Relaxed structures from a DFT study of these cases:
- cleavage on the (100) plane of RuAl (Pm-3m)
- the (100) surface of RuAl (Pm-3m); cut between atomic planes 1.49 Å apart, with Ru outermost on one side and Al on the other

They can include metastable forms, forms that only their symmetry keeps from distorting, and reference structures, such as a clean host or a free molecule. Many lattices were held, and may come from another functional. Learned potentials proposed many of the starting structures, and made any amorphous part.

The crystal (RuAl), relaxed in r2SCAN with the lattice free:
{"group": "Pm-3m", "cell": {"a": 2.981}, "sites": [["Al", "1b", 0.5, 0.5, 0.5], ["Ru", "1a", 0, 0, 0]]}

A slab (6 Al and 6 Ru atoms), relaxed in r2SCAN with the first 4 atoms held:
12
Lattice="2.981 0 0 0 2.981 0 0 0 28.9" pbc="T T F"
Al 1.49 1.49 12.212
Ru 0 0 13.702
Al 1.49 1.49 15.193
Ru 0 0 16.683
Al 1.49 1.49 6.462
Ru 0 0 7.686
Al 1.49 1.49 9.252
Ru 0 0 10.722
Al 1.49 1.49 18.151
Ru 0 0 19.654
Al 1.49 1.49 21.109
Ru 0 0 22.515

A slab (6 Al and 6 Ru atoms, net moment 1.4 μB), relaxed in r2SCAN with the first 4 atoms held:
12
Lattice="2.981 0 0 0 2.981 0 0 0 28.9" pbc="T T F"
Al 1.491 1.49 12.212
Ru 0 0 13.702
Al 1.491 1.49 15.193
Ru 0 0 16.683
Al 1.491 1.49 6.462
Ru 0 0 7.686
Al 1.491 1.49 9.252
Ru 0 0 10.723
Al 1.491 1.49 18.157
Ru 0 0 19.666
Al 1.491 1.49 21.098
Ru 0 0 22.566

The crystal (RuAl), relaxed in PBEsol with the lattice free:
{"group": "Pm-3m", "cell": {"a": 2.977}, "sites": [["Al", "1b", 0.5, 0.5, 0.5], ["Ru", "1a", 0, 0, 0]]}

The crystal (RuAl), relaxed in RPBE with the lattice free:
{"group": "Pm-3m", "cell": {"a": 3.02}, "sites": [["Al", "1b", 0.5, 0.5, 0.5], ["Ru", "1a", 0, 0, 0]]}

A slab (12 Al and 12 Ru atoms, net moment 2.6 μB), relaxed in r2SCAN with the first 8 atoms held:
24
Lattice="2.981 -2.981 0 2.981 2.981 0 0 0 28.9" pbc="T T F"
Al 1.49 -1.49 12.212
Al 1.49 1.49 12.212
Ru 0 0 13.702
Ru 2.981 0 13.702
Al 1.49 -1.49 15.193
Al 1.49 1.49 15.193
Ru 0 0 16.683
Ru 2.981 0 16.683
Al 1.49 -1.49 6.464
Al 1.49 1.49 6.464
Ru 0 0 7.687
Ru 2.981 0 7.687
Al 1.49 -1.49 9.253
Al 1.49 1.49 9.253
Ru 0 0 10.723
Ru 2.981 0 10.723
Al 1.49 -1.49 18.155
Al 1.49 1.49 18.155
Ru 0 0 19.665
Ru 2.981 0 19.665
Al 1.49 -1.49 21.099
Al 1.49 1.49 21.099
Ru 0 0 22.558
Ru 2.981 0 22.558

A slab (12 Al and 12 Ru atoms), relaxed in r2SCAN with the first 8 atoms held:
24
Lattice="2.981 -2.981 0 2.981 2.981 0 0 0 28.9" pbc="T T F"
Al 1.491 -1.491 12.212
Al 1.491 1.49 12.212
Ru 0 0 13.702
Ru 2.981 0 13.702
Al 1.491 -1.491 15.193
Al 1.491 1.49 15.193
Ru 0 0 16.683
Ru 2.981 0 16.683
Al 1.491 -1.491 6.465
Al 1.491 1.49 6.465
Ru 0 0 7.686
Ru 2.981 0 7.686
Al 1.491 -1.49 9.254
Al 1.49 1.49 9.254
Ru 0 0 10.722
Ru 2.981 0 10.722
Al 1.508 -1.473 18.152
Al 1.473 1.473 18.152
Ru 3.017 0.036 19.656
Ru 2.945 2.945 19.656
Al 1.591 -1.39 21.074
Al 1.39 1.39 21.074
Ru 3.223 0.242 22.574
Ru 2.739 2.739 22.574

A slab (12 Al and 12 Ru atoms, net moment 1.9 μB), relaxed in r2SCAN with the first 8 atoms held:
24
Lattice="2.981 -2.981 0 2.981 2.981 0 0 0 28.9" pbc="T T F"
Al 1.491 -1.491 12.212
Al 1.491 1.49 12.212
Ru 0 0 13.702
Ru 2.981 0 13.702
Al 1.491 -1.491 15.193
Al 1.491 1.49 15.193
Ru 0 0 16.683
Ru 2.981 0 16.683
Al 1.49 -1.491 6.464
Al 1.491 1.491 6.464
Ru 0 0 7.687
Ru 2.981 0 7.687
Al 1.491 -1.49 9.254
Al 1.49 1.49 9.254
Ru 2.981 0 10.724
Ru 2.981 2.981 10.724
Al 1.506 -1.475 18.159
Al 1.475 1.475 18.159
Ru 3.012 0.031 19.665
Ru 2.95 2.95 19.665
Al 1.572 -1.409 21.097
Al 1.409 1.409 21.097
Ru 3.16 0.179 22.569
Ru 2.802 2.802 22.569
